Relaxed structures: C2221 BaNb2O6(001) on R-3m NaYS2(10-14)

2 cells of BaNb2O6(001) on 3 of NaYS2(10-14), with [100] along [20-2-1]; the film is strained by +3.1% and −2.9% in the plane and +0.5% along its normal. The learned potential PET-MAD placed the film on the substrate, for up to three pairs of terminations. DFT then relaxed up to 6 Å on each side of the interface, with the rest of the substrate held and the rest of the film rigid, and the same atoms of each slab alone.

The strained slab of C2221 BaNb2O6(001) alone (16 Ba, 32 Nb and 96 O atoms), relaxed in r2SCAN+rVV10:
144
Lattice="0 7.9919 0 -11.8761 0 0 0 0 34.56" pbc="T T F"
O -6.137 0.003 6.77
O -0.198 3.999 6.77
Ba -9.958 2.497 7.332
Ba -4.02 6.492 7.332
O -6.973 2.444 7.873
O -1.035 6.439 7.873
O -8.73 0.263 8.286
Nb -6.831 0.587 8.283
O -2.792 4.259 8.287
Nb -0.893 4.583 8.283
O -0.383 1.808 8.377
O -6.322 5.804 8.376
O -2.788 0.405 8.47
O -8.726 4.402 8.469
Nb -0.861 0.151 8.899
Nb -6.799 4.147 8.899
O -5.259 0.556 9.437
O -11.196 4.552 9.437
O -5.128 3.631 9.632
O -11.066 7.628 9.632
O -9.676 2.264 9.985
O -3.737 6.26 9.984
Nb -9.358 0.453 10.253
Nb -3.554 0.496 10.277
Nb -3.42 4.449 10.253
Nb -9.492 4.492 10.277
O -7.518 0.43 10.58
O -1.581 4.426 10.58
O -1.569 0.101 10.697
O -3.258 2.247 10.684
O -7.507 4.098 10.697
O -9.196 6.243 10.684
O -4.262 0.048 12.105
O -10.137 0.557 12.098
O -10.2 4.044 12.105
O -4.199 4.553 12.098
Ba -6.024 2.289 12.173
Ba -0.664 2.293 12.156
Ba -6.602 6.289 12.156
Ba -0.086 6.284 12.173
O -3.243 2.33 13.475
O -9.181 6.326 13.475
O -1.6 0.078 13.579
O -7.484 0.518 13.562
O -7.538 4.074 13.579
O -1.546 4.514 13.562
Nb -9.373 0.123 13.848
Nb -3.435 4.119 13.848
Nb -3.52 0.092 13.923
Nb -9.458 4.088 13.923
O -9.658 2.304 14.268
O -3.72 6.3 14.268
O -5.139 0.824 14.691
O -5.139 3.865 14.686
O -11.077 4.82 14.691
O -11.078 7.86 14.686
O -0.606 2.302 15.109
O -6.544 6.298 15.109
Nb -6.772 0.084 15.452
Nb -0.915 0.116 15.527
Nb -6.853 4.112 15.527
Nb -0.834 4.08 15.452
O -8.678 0.076 15.806
O -2.792 0.519 15.822
O -2.74 4.072 15.806
O -8.73 4.515 15.822
O -7.024 2.326 15.906
O -1.086 6.322 15.906
O -6.026 0.021 17.278
O -0.088 0.565 17.274
Ba -9.593 2.288 17.275
Ba -4.274 2.283 17.275
O -0.088 4.017 17.278
O -6.026 4.561 17.274
Ba -10.212 6.279 17.275
Ba -3.655 6.284 17.275
O -7.04 2.249 18.648
O -1.102 6.245 18.648
O -8.739 0.067 18.732
O -2.746 0.509 18.75
O -2.801 4.063 18.732
O -8.684 4.505 18.75
Nb -6.851 0.459 19.021
Nb -0.912 4.455 19.021
Nb -0.828 0.492 19.096
Nb -6.766 4.488 19.096
O -0.626 2.276 19.442
O -6.564 6.272 19.442
O -5.147 0.717 19.865
O -5.149 3.757 19.869
O -11.085 4.713 19.865
O -11.087 7.753 19.869
O -9.677 2.28 20.279
O -3.739 6.276 20.279
Nb -9.453 0.502 20.623
Nb -3.514 4.498 20.623
Nb -3.431 0.472 20.699
Nb -9.37 4.468 20.699
O -1.556 0.063 20.996
O -7.545 0.506 20.978
O -7.494 4.059 20.996
O -1.607 4.502 20.978
O -3.259 2.255 21.079
O -9.197 6.251 21.079
O -10.215 0.521 22.427
Ba -5.999 2.307 22.39
Ba -0.672 2.265 22.416
O -4.277 4.517 22.427
Ba -6.61 6.261 22.416
Ba -0.061 6.303 22.39
O -4.215 0.083 22.469
O -10.153 4.078 22.469
O -7.384 0.453 23.862
O -3.212 2.36 23.914
O -1.446 4.449 23.862
O -9.15 6.356 23.914
O -1.532 0.123 23.952
O -7.47 4.119 23.952
Nb -9.469 0.155 24.245
Nb -3.531 4.151 24.245
Nb -3.364 0.053 24.275
Nb -9.302 4.049 24.275
O -9.561 2.252 24.398
O -3.623 6.248 24.398
O -5.176 3.85 25.063
O -11.114 7.846 25.063
O -4.979 0.777 25.167
O -10.917 4.773 25.167
Nb -6.785 0.257 25.637
Nb -0.847 4.253 25.637
O -0.609 2.475 25.938
O -6.547 6.471 25.938
O -8.692 0.21 26.097
O -2.754 4.206 26.097
Nb -0.824 0.052 26.245
Nb -6.761 4.048 26.245
O -2.692 0.381 26.275
O -8.63 4.377 26.275
O -6.735 2.114 26.516
O -0.797 6.11 26.516
Ba -4.07 2.33 27.182
Ba -10.008 6.326 27.182
O -0.017 0.357 27.777
O -5.955 4.353 27.777
